Relaxed structures from a DFT study of these cases:
- a 2-atom In cluster on Ta(110)
- a single In adatom on Ta(110)
- a 3-atom In cluster on Ta(110)
- a 4-atom In cluster on Ta(110)
- a 5-atom In cluster on Ta(110)
- a 6-atom In cluster on Ta(110)

They can include metastable forms and reference structures, such as a clean host or a free molecule. Learned potentials proposed many of the starting structures, and made any amorphous part.

A slab (In3Ta96), relaxed in r2SCAN+rVV10 with the first 48 atoms held:
99
Lattice="11.4114 -8.0691 0 7.6076 10.7588 0 0 0 25.5" pbc="T T F"
Ta 7.608 -5.379 2
Ta 10.46 -5.379 2
Ta 3.804 -2.69 2
Ta 6.657 -2.69 2
Ta 9.51 -2.69 2
Ta 12.362 -2.69 2
Ta 0 0 2
Ta 2.853 0 2
Ta 5.706 0 2
Ta 8.559 0 2
Ta 11.411 0 2
Ta 14.264 0 2
Ta 1.902 2.69 2
Ta 4.755 2.69 2
Ta 7.608 2.69 2
Ta 10.46 2.69 2
Ta 13.313 2.69 2
Ta 16.166 2.69 2
Ta 3.804 5.379 2
Ta 6.657 5.379 2
Ta 9.51 5.379 2
Ta 12.362 5.379 2
Ta 5.706 8.069 2
Ta 8.559 8.069 2
Ta 9.51 -6.724 4.329
Ta 5.706 -4.035 4.329
Ta 8.559 -4.035 4.329
Ta 11.411 -4.035 4.329
Ta 1.902 -1.345 4.329
Ta 4.755 -1.345 4.329
Ta 7.608 -1.345 4.329
Ta 10.46 -1.345 4.329
Ta 13.313 -1.345 4.329
Ta 0.951 1.345 4.329
Ta 3.804 1.345 4.329
Ta 6.657 1.345 4.329
Ta 9.51 1.345 4.329
Ta 12.362 1.345 4.329
Ta 15.215 1.345 4.329
Ta 2.853 4.035 4.329
Ta 5.706 4.035 4.329
Ta 8.559 4.035 4.329
Ta 11.411 4.035 4.329
Ta 14.264 4.035 4.329
Ta 4.755 6.724 4.329
Ta 7.608 6.724 4.329
Ta 10.46 6.724 4.329
Ta 6.657 9.414 4.329
Ta 7.624 -5.376 6.639
Ta 10.467 -5.378 6.633
Ta 3.795 -2.681 6.647
Ta 6.662 -2.68 6.634
Ta 9.513 -2.692 6.632
Ta 12.363 -2.696 6.632
Ta 2.855 -0.001 6.642
Ta 5.704 0.002 6.627
Ta 8.551 -0.009 6.634
Ta 11.413 -0.016 6.639
Ta 1.902 2.69 6.634
Ta 4.757 2.689 6.642
Ta 7.597 2.695 6.647
Ta 10.442 2.673 6.636
Ta 3.806 5.381 6.649
Ta 12.372 5.403 6.637
Ta 7.607 10.756 6.649
Ta 14.265 -0.008 6.662
Ta 17.114 0.002 6.655
Ta 13.32 2.685 6.676
Ta 16.174 2.692 6.662
Ta 6.652 5.385 6.65
Ta 9.489 5.394 6.669
Ta 8.551 8.072 6.65
Ta 11.291 4.12 8.758
Ta 9.575 -6.714 8.904
Ta 5.694 -3.993 8.903
Ta 8.564 -4.039 8.882
Ta 11.395 -4.023 8.872
Ta 13.326 -1.409 8.903
Ta 1.893 -1.326 8.878
Ta 4.769 -1.334 8.887
Ta 7.602 -1.341 8.875
Ta 10.466 -1.348 8.882
Ta 12.35 1.24 8.9
Ta 3.819 1.334 8.879
Ta 6.652 1.328 8.887
Ta 9.466 1.342 8.903
Ta 15.219 1.342 8.927
Ta 0.964 1.361 8.875
Ta 2.842 4.017 8.875
Ta 5.685 4.037 8.878
Ta 8.51 4.029 8.939
Ta 14.36 4.081 8.9
Ta 4.764 6.717 8.892
Ta 7.589 6.738 8.893
Ta 10.45 6.772 8.939
Ta 6.666 9.408 8.892
In 10.712 2.598 11.205
In 12.534 5.172 11.205
In 13.688 2.425 11.293

A slab (In3Ta96), relaxed in r2SCAN+rVV10 with the first 48 atoms held:
99
Lattice="11.4114 -8.0691 0 7.6076 10.7588 0 0 0 25.5" pbc="T T F"
Ta 7.608 -5.379 2
Ta 10.46 -5.379 2
Ta 3.804 -2.69 2
Ta 6.657 -2.69 2
Ta 9.51 -2.69 2
Ta 12.362 -2.69 2
Ta 0 0 2
Ta 2.853 0 2
Ta 5.706 0 2
Ta 8.559 0 2
Ta 11.411 0 2
Ta 14.264 0 2
Ta 1.902 2.69 2
Ta 4.755 2.69 2
Ta 7.608 2.69 2
Ta 10.46 2.69 2
Ta 13.313 2.69 2
Ta 16.166 2.69 2
Ta 3.804 5.379 2
Ta 6.657 5.379 2
Ta 9.51 5.379 2
Ta 12.362 5.379 2
Ta 5.706 8.069 2
Ta 8.559 8.069 2
Ta 9.51 -6.724 4.329
Ta 5.706 -4.035 4.329
Ta 8.559 -4.035 4.329
Ta 11.411 -4.035 4.329
Ta 1.902 -1.345 4.329
Ta 4.755 -1.345 4.329
Ta 7.608 -1.345 4.329
Ta 10.46 -1.345 4.329
Ta 13.313 -1.345 4.329
Ta 0.951 1.345 4.329
Ta 3.804 1.345 4.329
Ta 6.657 1.345 4.329
Ta 9.51 1.345 4.329
Ta 12.362 1.345 4.329
Ta 15.215 1.345 4.329
Ta 2.853 4.035 4.329
Ta 5.706 4.035 4.329
Ta 8.559 4.035 4.329
Ta 11.411 4.035 4.329
Ta 14.264 4.035 4.329
Ta 4.755 6.724 4.329
Ta 7.608 6.724 4.329
Ta 10.46 6.724 4.329
Ta 6.657 9.414 4.329
Ta 6.659 -2.684 6.647
Ta 2.829 -0.006 6.641
Ta 5.705 -0.01 6.635
Ta 14.278 -0.008 6.636
Ta 4.756 2.701 6.634
Ta 7.631 2.695 6.643
Ta 10.487 2.697 6.64
Ta 13.319 2.691 6.644
Ta 16.16 2.687 6.644
Ta 18.993 2.681 6.639
Ta 3.802 5.373 6.648
Ta 9.51 5.383 6.644
Ta 12.357 5.388 6.636
Ta 15.202 5.387 6.636
Ta 5.711 8.06 6.636
Ta 8.56 8.067 6.646
Ta 10.442 -5.378 6.653
Ta 13.294 -5.37 6.653
Ta 3.808 -2.683 6.656
Ta 9.511 -2.685 6.654
Ta 12.362 -2.694 6.654
Ta 8.579 -0.008 6.654
Ta 11.429 -0.001 6.653
Ta 6.652 5.372 6.658
Ta 6.69 1.325 8.839
Ta 3.771 1.366 8.835
Ta 12.286 -6.745 8.888
Ta 8.533 -4.029 8.878
Ta 11.378 -4.038 8.886
Ta 14.227 -4.026 8.909
Ta 7.645 -1.356 8.907
Ta 13.341 -1.35 8.879
Ta 1.902 -1.339 8.916
Ta 4.791 -1.315 8.908
Ta 10.496 -1.342 8.886
Ta 12.416 1.336 8.904
Ta 15.231 1.337 8.876
Ta 9.58 1.367 8.893
Ta 5.67 4 8.913
Ta 8.563 4.038 8.911
Ta 11.422 4.049 8.894
Ta 14.25 4.041 8.875
Ta 17.059 4.041 8.905
Ta 4.771 6.715 8.879
Ta 7.617 6.716 8.892
Ta 10.452 6.733 8.89
Ta 13.299 6.733 8.877
Ta 6.65 9.397 8.894
In 2.463 0.486 11.263
In 7.979 2.263 11.256
In 5.217 1.387 11.43

A slab (In3Ta96), relaxed in r2SCAN+rVV10 with the first 48 atoms held:
99
Lattice="11.4114 -8.0691 0 7.6076 10.7588 0 0 0 25.5" pbc="T T F"
Ta 7.608 -5.379 2
Ta 10.46 -5.379 2
Ta 3.804 -2.69 2
Ta 6.657 -2.69 2
Ta 9.51 -2.69 2
Ta 12.362 -2.69 2
Ta 0 0 2
Ta 2.853 0 2
Ta 5.706 0 2
Ta 8.559 0 2
Ta 11.411 0 2
Ta 14.264 0 2
Ta 1.902 2.69 2
Ta 4.755 2.69 2
Ta 7.608 2.69 2
Ta 10.46 2.69 2
Ta 13.313 2.69 2
Ta 16.166 2.69 2
Ta 3.804 5.379 2
Ta 6.657 5.379 2
Ta 9.51 5.379 2
Ta 12.362 5.379 2
Ta 5.706 8.069 2
Ta 8.559 8.069 2
Ta 9.51 -6.724 4.329
Ta 5.706 -4.035 4.329
Ta 8.559 -4.035 4.329
Ta 11.411 -4.035 4.329
Ta 1.902 -1.345 4.329
Ta 4.755 -1.345 4.329
Ta 7.608 -1.345 4.329
Ta 10.46 -1.345 4.329
Ta 13.313 -1.345 4.329
Ta 0.951 1.345 4.329
Ta 3.804 1.345 4.329
Ta 6.657 1.345 4.329
Ta 9.51 1.345 4.329
Ta 12.362 1.345 4.329
Ta 15.215 1.345 4.329
Ta 2.853 4.035 4.329
Ta 5.706 4.035 4.329
Ta 8.559 4.035 4.329
Ta 11.411 4.035 4.329
Ta 14.264 4.035 4.329
Ta 4.755 6.724 4.329
Ta 7.608 6.724 4.329
Ta 10.46 6.724 4.329
Ta 6.657 9.414 4.329
Ta 10.466 -5.384 6.65
Ta 3.807 -2.688 6.645
Ta 0.002 0.003 6.644
Ta 2.856 0.004 6.645
Ta 14.27 -0.004 6.65
Ta 4.753 2.691 6.649
Ta 13.332 2.713 6.59
Ta 16.176 2.683 6.631
Ta 6.654 5.376 6.645
Ta 9.509 5.376 6.645
Ta 12.354 5.385 6.633
Ta 15.2 5.355 6.59
Ta 5.704 8.066 6.644
Ta 8.559 8.069 6.641
Ta 13.312 -5.372 6.656
Ta 6.65 -2.687 6.651
Ta 9.514 -2.683 6.668
Ta 12.371 -2.695 6.659
Ta 15.208 -2.69 6.656
Ta 5.712 0.002 6.656
Ta 8.547 0.008 6.657
Ta 11.406 -0.006 6.667
Ta 7.607 2.684 6.657
Ta 10.456 2.696 6.651
Ta 8.495 -4.134 8.813
Ta 12.438 1.435 8.811
Ta 11.385 -4.025 8.922
Ta 7.612 -1.354 8.919
Ta 4.747 -1.334 8.887
Ta 13.296 -1.322 8.923
Ta 0.966 1.346 8.885
Ta 3.8 1.339 8.88
Ta 9.517 1.346 8.917
Ta 15.245 1.334 8.905
Ta 6.626 1.365 8.909
Ta 18.046 1.361 8.881
Ta 2.87 4.022 8.901
Ta 5.708 4.04 8.879
Ta 8.544 4.04 8.888
Ta 14.267 4.032 8.863
Ta 17.137 4.012 8.906
Ta 11.391 4.053 8.909
Ta 4.758 6.711 8.885
Ta 7.614 6.735 8.866
Ta 10.488 6.705 8.882
Ta 13.288 6.736 8.908
Ta 9.502 9.405 8.866
Ta 10.46 -1.341 8.992
In 9.263 -2.979 11.191
In 11.571 0.364 11.193
In 10.399 -1.298 13.134

A slab (In3Ta96), relaxed in RPBE with the first 48 atoms held:
99
Lattice="11.5673 -8.1793 0 7.7115 10.9058 0 0 0 25.8483" pbc="T T F"
Ta 7.712 -5.453 2.027
Ta 10.603 -5.452 2.027
Ta 3.856 -2.727 2.027
Ta 6.748 -2.727 2.027
Ta 9.64 -2.727 2.027
Ta 12.531 -2.727 2.027
Ta 0 0 2.027
Ta 2.892 0 2.027
Ta 5.784 0 2.027
Ta 8.676 0 2.027
Ta 11.567 0 2.027
Ta 14.459 0 2.027
Ta 1.928 2.727 2.027
Ta 4.82 2.727 2.027
Ta 7.712 2.727 2.027
Ta 10.603 2.727 2.027
Ta 13.495 2.727 2.027
Ta 16.387 2.727 2.027
Ta 3.856 5.452 2.027
Ta 6.748 5.452 2.027
Ta 9.64 5.452 2.027
Ta 12.531 5.452 2.027
Ta 5.784 8.179 2.027
Ta 8.676 8.179 2.027
Ta 9.64 -6.816 4.388
Ta 5.784 -4.09 4.388
Ta 8.676 -4.09 4.388
Ta 11.567 -4.09 4.388
Ta 1.928 -1.363 4.388
Ta 4.82 -1.363 4.388
Ta 7.712 -1.363 4.388
Ta 10.603 -1.363 4.388
Ta 13.495 -1.363 4.388
Ta 0.964 1.363 4.388
Ta 3.856 1.363 4.388
Ta 6.748 1.363 4.388
Ta 9.64 1.363 4.388
Ta 12.531 1.363 4.388
Ta 15.423 1.363 4.388
Ta 2.892 4.09 4.388
Ta 5.784 4.09 4.388
Ta 8.676 4.09 4.388
Ta 11.567 4.09 4.388
Ta 14.459 4.09 4.388
Ta 4.82 6.816 4.388
Ta 7.712 6.816 4.388
Ta 10.603 6.816 4.388
Ta 6.748 9.542 4.388
Ta 7.722 -5.454 6.734
Ta 10.607 -5.451 6.726
Ta 3.849 -2.719 6.738
Ta 6.751 -2.722 6.73
Ta 9.642 -2.728 6.727
Ta 12.53 -2.731 6.726
Ta 0 -0.001 6.74
Ta 2.894 -0.001 6.733
Ta 5.784 0 6.723
Ta 8.672 -0.004 6.73
Ta 11.572 -0.01 6.734
Ta 14.458 -0.007 6.749
Ta 17.348 0.002 6.744
Ta 1.928 2.727 6.728
Ta 4.822 2.724 6.733
Ta 7.703 2.73 6.738
Ta 10.59 2.72 6.729
Ta 16.393 2.729 6.749
Ta 3.857 5.453 6.74
Ta 6.744 5.458 6.74
Ta 12.532 5.468 6.729
Ta 8.669 8.182 6.74
Ta 13.507 2.718 6.755
Ta 9.621 5.466 6.757
Ta 11.471 4.158 8.913
Ta 9.685 -6.805 9.009
Ta 8.675 -4.1 8.988
Ta 11.55 -4.077 8.981
Ta 4.833 -1.359 8.996
Ta 7.709 -1.361 8.983
Ta 10.613 -1.359 8.988
Ta 13.5 -1.41 9.009
Ta 1.924 -1.346 8.987
Ta 6.748 1.349 8.996
Ta 12.542 1.297 9.01
Ta 0.974 1.376 8.987
Ta 3.869 1.354 8.987
Ta 9.621 1.383 9.013
Ta 15.429 1.359 9.031
Ta 2.883 4.076 8.987
Ta 5.766 4.087 8.987
Ta 8.636 4.088 9.034
Ta 14.524 4.101 9.011
Ta 4.827 6.808 8.999
Ta 7.694 6.829 9.001
Ta 13.471 6.827 9.013
Ta 10.593 6.854 9.034
Ta 6.757 9.538 8.999
In 10.864 2.593 11.459
In 12.744 5.254 11.46
In 13.988 2.38 11.565

A slab (In3Ta96), relaxed in PBEsol with the first 48 atoms held:
99
Lattice="11.3674 -8.038 0 7.5783 10.7173 0 0 0 25.4016" pbc="T T F"
Ta 7.579 -5.358 1.992
Ta 10.42 -5.358 1.992
Ta 3.789 -2.68 1.992
Ta 6.631 -2.68 1.992
Ta 9.473 -2.68 1.992
Ta 12.314 -2.68 1.992
Ta 0 0 1.992
Ta 2.842 0 1.992
Ta 5.684 0 1.992
Ta 8.526 0 1.992
Ta 11.367 0 1.992
Ta 14.209 0 1.992
Ta 1.895 2.68 1.992
Ta 4.737 2.68 1.992
Ta 7.579 2.68 1.992
Ta 10.42 2.68 1.992
Ta 13.262 2.68 1.992
Ta 16.104 2.68 1.992
Ta 3.789 5.358 1.992
Ta 6.631 5.358 1.992
Ta 9.473 5.358 1.992
Ta 12.314 5.358 1.992
Ta 5.684 8.038 1.992
Ta 8.526 8.038 1.992
Ta 9.473 -6.698 4.312
Ta 5.684 -4.019 4.312
Ta 8.526 -4.019 4.312
Ta 11.367 -4.019 4.312
Ta 1.895 -1.34 4.312
Ta 4.737 -1.34 4.312
Ta 7.579 -1.34 4.312
Ta 10.42 -1.34 4.312
Ta 13.262 -1.34 4.312
Ta 0.947 1.34 4.312
Ta 3.789 1.34 4.312
Ta 6.631 1.34 4.312
Ta 9.473 1.34 4.312
Ta 12.314 1.34 4.312
Ta 15.156 1.34 4.312
Ta 2.842 4.019 4.312
Ta 5.684 4.019 4.312
Ta 8.526 4.019 4.312
Ta 11.367 4.019 4.312
Ta 14.209 4.019 4.312
Ta 4.737 6.698 4.312
Ta 7.579 6.698 4.312
Ta 10.42 6.698 4.312
Ta 6.631 9.378 4.312
Ta 7.592 -5.357 6.612
Ta 10.425 -5.358 6.606
Ta 3.78 -2.673 6.62
Ta 6.635 -2.672 6.607
Ta 9.476 -2.682 6.604
Ta 12.316 -2.684 6.606
Ta 2.843 -0.001 6.615
Ta 5.681 0.002 6.602
Ta 8.52 -0.006 6.607
Ta 11.371 -0.013 6.612
Ta 14.21 -0.006 6.633
Ta 17.047 0.003 6.627
Ta 1.895 2.679 6.61
Ta 4.738 2.679 6.615
Ta 7.57 2.686 6.62
Ta 10.404 2.665 6.611
Ta 16.109 2.681 6.633
Ta 3.792 5.362 6.621
Ta 6.627 5.365 6.623
Ta 9.453 5.373 6.64
Ta 12.323 5.379 6.611
Ta 8.519 8.04 6.623
Ta 7.577 10.714 6.621
Ta 13.269 2.674 6.65
Ta 11.258 4.096 8.73
Ta 8.53 -4.022 8.836
Ta 11.354 -4.009 8.83
Ta 1.887 -1.326 8.84
Ta 4.75 -1.331 8.845
Ta 7.572 -1.335 8.834
Ta 10.425 -1.342 8.836
Ta 3.8 1.332 8.838
Ta 6.628 1.324 8.845
Ta 0.956 1.351 8.838
Ta 2.834 4.007 8.838
Ta 5.668 4.022 8.84
Ta 9.529 -6.691 8.86
Ta 5.673 -3.985 8.865
Ta 13.273 -1.395 8.86
Ta 12.302 1.247 8.867
Ta 9.437 1.338 8.865
Ta 15.158 1.339 8.886
Ta 8.482 4.015 8.895
Ta 14.293 4.062 8.867
Ta 4.745 6.695 8.853
Ta 7.562 6.71 8.854
Ta 10.409 6.741 8.895
Ta 6.637 9.371 8.853
In 10.674 2.585 11.181
In 12.488 5.15 11.18
In 13.661 2.397 11.274

A slab (In3Ta96), relaxed in RPBE with the first 48 atoms held:
99
Lattice="11.5673 -8.1793 0 7.7115 10.9058 0 0 0 25.8483" pbc="T T F"
Ta 7.712 -5.453 2.027
Ta 10.603 -5.452 2.027
Ta 3.856 -2.727 2.027
Ta 6.748 -2.727 2.027
Ta 9.64 -2.727 2.027
Ta 12.531 -2.727 2.027
Ta 0 0 2.027
Ta 2.892 0 2.027
Ta 5.784 0 2.027
Ta 8.676 0 2.027
Ta 11.567 0 2.027
Ta 14.459 0 2.027
Ta 1.928 2.727 2.027
Ta 4.82 2.727 2.027
Ta 7.712 2.727 2.027
Ta 10.603 2.727 2.027
Ta 13.495 2.727 2.027
Ta 16.387 2.727 2.027
Ta 3.856 5.452 2.027
Ta 6.748 5.452 2.027
Ta 9.64 5.452 2.027
Ta 12.531 5.452 2.027
Ta 5.784 8.179 2.027
Ta 8.676 8.179 2.027
Ta 9.64 -6.816 4.388
Ta 5.784 -4.09 4.388
Ta 8.676 -4.09 4.388
Ta 11.567 -4.09 4.388
Ta 1.928 -1.363 4.388
Ta 4.82 -1.363 4.388
Ta 7.712 -1.363 4.388
Ta 10.603 -1.363 4.388
Ta 13.495 -1.363 4.388
Ta 0.964 1.363 4.388
Ta 3.856 1.363 4.388
Ta 6.748 1.363 4.388
Ta 9.64 1.363 4.388
Ta 12.531 1.363 4.388
Ta 15.423 1.363 4.388
Ta 2.892 4.09 4.388
Ta 5.784 4.09 4.388
Ta 8.676 4.09 4.388
Ta 11.567 4.09 4.388
Ta 14.459 4.09 4.388
Ta 4.82 6.816 4.388
Ta 7.712 6.816 4.388
Ta 10.603 6.816 4.388
Ta 6.748 9.542 4.388
Ta 11.562 -8.177 6.737
Ta 10.608 -5.455 6.738
Ta 6.74 -2.724 6.737
Ta 9.638 -2.726 6.742
Ta 12.546 -2.736 6.742
Ta 2.889 -0.001 6.735
Ta 5.781 0.001 6.743
Ta 8.661 0.009 6.745
Ta 11.568 0 6.74
Ta 14.468 -0.002 6.735
Ta 17.35 0.004 6.737
Ta 1.928 2.727 6.744
Ta 4.819 2.726 6.742
Ta 7.71 2.726 6.742
Ta 10.598 2.729 6.738
Ta 13.497 2.73 6.721
Ta 16.386 2.727 6.726
Ta 15.421 5.449 6.722
Ta 3.858 5.453 6.744
Ta 6.75 5.454 6.735
Ta 9.644 5.451 6.736
Ta 12.532 5.453 6.728
Ta 8.675 8.18 6.731
Ta 11.568 8.177 6.736
Ta 8.678 -4.086 9.005
Ta 11.578 -4.098 9.005
Ta 4.801 -1.363 8.995
Ta 7.693 -1.367 9.004
Ta 10.602 -1.36 9.004
Ta 13.517 -1.36 9
Ta 0.963 1.354 8.997
Ta 3.845 1.356 8.99
Ta 6.72 1.38 8.999
Ta 9.629 1.374 9.004
Ta 12.527 1.359 9.005
Ta 15.424 1.364 9.001
Ta 18.293 1.383 8.989
Ta 2.918 4.072 9.002
Ta 5.789 4.098 8.989
Ta 8.675 4.099 8.993
Ta 11.572 4.091 9
Ta 14.46 4.088 8.975
Ta 17.347 4.089 8.997
Ta 4.838 6.817 8.998
Ta 7.718 6.827 8.981
Ta 10.625 6.8 8.988
Ta 13.494 6.813 9.001
Ta 9.632 9.534 8.982
In 9.568 -2.697 11.479
In 11.681 -0.042 11.481
In 10.656 -1.389 14.055

A slab (In3Ta96), relaxed in PBEsol with the first 48 atoms held:
99
Lattice="11.3674 -8.038 0 7.5783 10.7173 0 0 0 25.4016" pbc="T T F"
Ta 7.579 -5.358 1.992
Ta 10.42 -5.358 1.992
Ta 3.789 -2.68 1.992
Ta 6.631 -2.68 1.992
Ta 9.473 -2.68 1.992
Ta 12.314 -2.68 1.992
Ta 0 0 1.992
Ta 2.842 0 1.992
Ta 5.684 0 1.992
Ta 8.526 0 1.992
Ta 11.367 0 1.992
Ta 14.209 0 1.992
Ta 1.895 2.68 1.992
Ta 4.737 2.68 1.992
Ta 7.579 2.68 1.992
Ta 10.42 2.68 1.992
Ta 13.262 2.68 1.992
Ta 16.104 2.68 1.992
Ta 3.789 5.358 1.992
Ta 6.631 5.358 1.992
Ta 9.473 5.358 1.992
Ta 12.314 5.358 1.992
Ta 5.684 8.038 1.992
Ta 8.526 8.038 1.992
Ta 9.473 -6.698 4.312
Ta 5.684 -4.019 4.312
Ta 8.526 -4.019 4.312
Ta 11.367 -4.019 4.312
Ta 1.895 -1.34 4.312
Ta 4.737 -1.34 4.312
Ta 7.579 -1.34 4.312
Ta 10.42 -1.34 4.312
Ta 13.262 -1.34 4.312
Ta 0.947 1.34 4.312
Ta 3.789 1.34 4.312
Ta 6.631 1.34 4.312
Ta 9.473 1.34 4.312
Ta 12.314 1.34 4.312
Ta 15.156 1.34 4.312
Ta 2.842 4.019 4.312
Ta 5.684 4.019 4.312
Ta 8.526 4.019 4.312
Ta 11.367 4.019 4.312
Ta 14.209 4.019 4.312
Ta 4.737 6.698 4.312
Ta 7.579 6.698 4.312
Ta 10.42 6.698 4.312
Ta 6.631 9.378 4.312
Ta 11.368 -8.035 6.617
Ta 10.427 -5.363 6.622
Ta 13.261 -5.354 6.629
Ta 3.791 -2.678 6.617
Ta 6.624 -2.674 6.623
Ta 9.474 -2.679 6.637
Ta 12.325 -2.687 6.632
Ta 15.152 -2.679 6.629
Ta 2.843 0.002 6.617
Ta 5.689 0.001 6.63
Ta 8.515 0.007 6.633
Ta 11.367 -0.001 6.637
Ta 14.215 -0.005 6.622
Ta 17.048 -0.001 6.617
Ta 4.736 2.68 6.622
Ta 7.579 2.675 6.63
Ta 10.413 2.685 6.622
Ta 13.274 2.695 6.58
Ta 16.11 2.675 6.605
Ta 15.145 5.343 6.58
Ta 6.629 5.357 6.617
Ta 9.472 5.356 6.617
Ta 12.308 5.364 6.605
Ta 8.525 8.039 6.613
Ta 8.476 -4.089 8.807
Ta 4.725 -1.334 8.849
Ta 0.956 1.332 8.85
Ta 3.783 1.334 8.838
Ta 12.366 1.409 8.807
Ta 17.977 1.355 8.839
Ta 5.686 4.027 8.838
Ta 8.515 4.03 8.85
Ta 14.209 4.019 8.824
Ta 4.745 6.694 8.849
Ta 7.585 6.711 8.83
Ta 10.441 6.684 8.839
Ta 9.463 9.367 8.83
Ta 11.363 -4.026 8.871
Ta 7.569 -1.341 8.874
Ta 10.421 -1.34 8.91
Ta 13.265 -1.334 8.872
Ta 15.173 1.333 8.856
Ta 6.604 1.358 8.867
Ta 9.47 1.352 8.872
Ta 2.866 4.002 8.865
Ta 11.35 4.033 8.857
Ta 17.063 4.006 8.857
Ta 13.243 6.709 8.857
In 9.366 -2.856 11.16
In 11.462 0.185 11.158
In 10.448 -1.359 13.332

A slab (In4Ta96), relaxed in r2SCAN+rVV10 with the first 48 atoms held:
100
Lattice="11.4114 -8.0691 0 7.6076 10.7588 0 0 0 25.5" pbc="T T F"
Ta 7.608 -5.379 2
Ta 10.46 -5.379 2
Ta 3.804 -2.69 2
Ta 6.657 -2.69 2
Ta 9.51 -2.69 2
Ta 12.362 -2.69 2
Ta 0 0 2
Ta 2.853 0 2
Ta 5.706 0 2
Ta 8.559 0 2
Ta 11.411 0 2
Ta 14.264 0 2
Ta 1.902 2.69 2
Ta 4.755 2.69 2
Ta 7.608 2.69 2
Ta 10.46 2.69 2
Ta 13.313 2.69 2
Ta 16.166 2.69 2
Ta 3.804 5.379 2
Ta 6.657 5.379 2
Ta 9.51 5.379 2
Ta 12.362 5.379 2
Ta 5.706 8.069 2
Ta 8.559 8.069 2
Ta 9.51 -6.724 4.329
Ta 5.706 -4.035 4.329
Ta 8.559 -4.035 4.329
Ta 11.411 -4.035 4.329
Ta 1.902 -1.345 4.329
Ta 4.755 -1.345 4.329
Ta 7.608 -1.345 4.329
Ta 10.46 -1.345 4.329
Ta 13.313 -1.345 4.329
Ta 0.951 1.345 4.329
Ta 3.804 1.345 4.329
Ta 6.657 1.345 4.329
Ta 9.51 1.345 4.329
Ta 12.362 1.345 4.329
Ta 15.215 1.345 4.329
Ta 2.853 4.035 4.329
Ta 5.706 4.035 4.329
Ta 8.559 4.035 4.329
Ta 11.411 4.035 4.329
Ta 14.264 4.035 4.329
Ta 4.755 6.724 4.329
Ta 7.608 6.724 4.329
Ta 10.46 6.724 4.329
Ta 6.657 9.414 4.329
Ta 10.467 -5.395 6.638
Ta 3.798 -2.686 6.632
Ta 6.64 -2.688 6.638
Ta 9.488 -2.72 6.632
Ta 0.006 -0.005 6.632
Ta 11.433 0.03 6.632
Ta 14.281 -0.001 6.638
Ta 10.454 2.705 6.638
Ta 13.327 2.709 6.618
Ta 16.177 2.682 6.62
Ta 9.504 5.384 6.632
Ta 12.351 5.387 6.62
Ta 15.202 5.361 6.618
Ta 5.712 8.065 6.632
Ta 8.559 8.069 6.632
Ta 12.367 -2.693 6.692
Ta 2.862 0.012 6.661
Ta 5.702 0.009 6.669
Ta 8.553 0.004 6.692
Ta 1.911 2.688 6.669
Ta 4.755 2.69 6.663
Ta 7.598 2.691 6.669
Ta 3.808 5.371 6.669
Ta 6.648 5.367 6.661
Ta 10.46 -1.344 8.73
Ta 8.504 -4.111 8.874
Ta 11.345 -4.136 8.946
Ta 7.534 -1.441 8.946
Ta 4.703 -1.343 8.888
Ta 13.387 -1.248 8.946
Ta 0.97 1.297 8.888
Ta 3.823 1.372 8.913
Ta 9.576 1.447 8.946
Ta 12.417 1.422 8.874
Ta 15.239 1.352 8.876
Ta 5.686 4.007 8.913
Ta 14.264 4.034 8.871
Ta 17.119 4.01 8.876
Ta 8.54 4.083 8.888
Ta 11.41 4.059 8.876
Ta 4.807 6.722 8.888
Ta 7.617 6.738 8.88
Ta 10.456 6.727 8.875
Ta 13.29 6.718 8.876
Ta 6.661 9.411 8.875
Ta 9.5 9.4 8.88
Ta 14.216 -4 8.954
Ta 6.705 1.311 8.954
In 9.484 -2.727 11.219
In 11.439 0.037 11.219
In 12.486 -2.777 11.258
In 8.437 0.086 11.258
